Relaxed surfaces of CuS2 (Pa-3)

Miller indices refer to the conventional cell with roughly a = 5.8 Å. A slab's termination, or an adsorbate's site, needn't be the most stable one. Unless it was free, the lattice is the bulk crystal's, which may come from another functional.

A (100) slab with H added as an adsorbate (Cu16HS32), relaxed in RPBE with the first 24 atoms held:
49
Lattice="5.9026 5.9026 0 -5.9026 5.9026 0 0 0 24.1745" pbc="T T F"
S 0.638 3.649 5.785
S -3.589 6.601 5.785
S 2.314 6.601 5.785
S 0.638 9.552 5.785
Cu 2.839 2.958 6.547
Cu -5.79 5.909 6.547
Cu 0.112 5.909 6.547
Cu 2.839 8.861 6.547
S -0.597 2.39 6.854
S -2.354 5.341 6.854
S 3.548 5.341 6.854
S -0.597 8.292 6.854
S 0.606 5.249 8.819
S -3.557 8.2 8.819
S 2.345 8.2 8.819
S 0.606 11.151 8.819
Cu -0.008 2.914 9.356
Cu -2.943 5.865 9.356
Cu 2.96 5.865 9.356
Cu -0.008 8.817 9.356
S -2.354 3.499 9.964
S -0.597 6.45 9.964
S 5.306 6.45 9.964
S -2.354 9.402 9.964
S 0.636 3.472 11.731
S 2.38 6.456 11.739
S -3.55 6.421 11.765
S 0.597 9.435 11.788
Cu -0.024 11.767 12.17
Cu -2.945 8.789 12.339
Cu 0.017 5.896 12.352
Cu 2.965 8.799 12.356
S -0.553 2.241 12.881
S -2.348 5.229 12.921
S 3.617 5.253 12.872
S -0.609 8.24 12.937
S 2.308 2.343 14.809
S 0.646 5.448 14.791
S 2.552 8.185 14.809
Cu 0.094 3.181 14.946
Cu 3.044 5.816 15.139
Cu -2.787 5.767 15.284
Cu -0.211 8.79 15.303
S -2.069 3.52 15.84
S 0.844 10.843 15.761
S 3.495 3.609 15.932
S -0.625 6.59 15.964
S 5.318 6.385 16.198
H 5.164 6.194 17.542

A (100) slab with H added as an adsorbate (Cu16HS32), relaxed in RPBE with the first 24 atoms held:
49
Lattice="5.9026 5.9026 0 -5.9026 5.9026 0 0 0 24.1745" pbc="T T F"
S 0.638 3.649 5.785
S -3.589 6.601 5.785
S 2.314 6.601 5.785
S 0.638 9.552 5.785
Cu 2.839 2.958 6.547
Cu -5.79 5.909 6.547
Cu 0.112 5.909 6.547
Cu 2.839 8.861 6.547
S -0.597 2.39 6.854
S -2.354 5.341 6.854
S 3.548 5.341 6.854
S -0.597 8.292 6.854
S 0.606 5.249 8.819
S -3.557 8.2 8.819
S 2.345 8.2 8.819
S 0.606 11.151 8.819
Cu -0.008 2.914 9.356
Cu -2.943 5.865 9.356
Cu 2.96 5.865 9.356
Cu -0.008 8.817 9.356
S -2.354 3.499 9.964
S -0.597 6.45 9.964
S 5.306 6.45 9.964
S -2.354 9.402 9.964
S -3.53 6.449 11.742
S 0.612 9.393 11.697
S 0.601 3.524 11.768
S 2.34 6.436 11.752
Cu -0.017 5.859 12.234
Cu 0.011 0.014 12.335
Cu -2.923 8.794 12.339
Cu 2.937 8.817 12.307
S -0.63 2.338 12.9
S -2.305 5.244 12.877
S 3.538 5.239 12.907
S -0.577 8.179 12.855
S -5.275 5.545 14.765
S -3.247 8.138 14.802
S 2.218 8.31 14.78
Cu 0.081 9.196 14.886
Cu -0.375 2.939 15.209
S 0.719 5.035 15.21
Cu 3.104 5.712 15.238
Cu -2.78 5.862 15.194
S -0.696 0.753 15.91
S -2.013 9.402 15.853
S -2.528 3.636 15.959
H -0.332 7.355 15.984
S -0.582 6.084 16.47
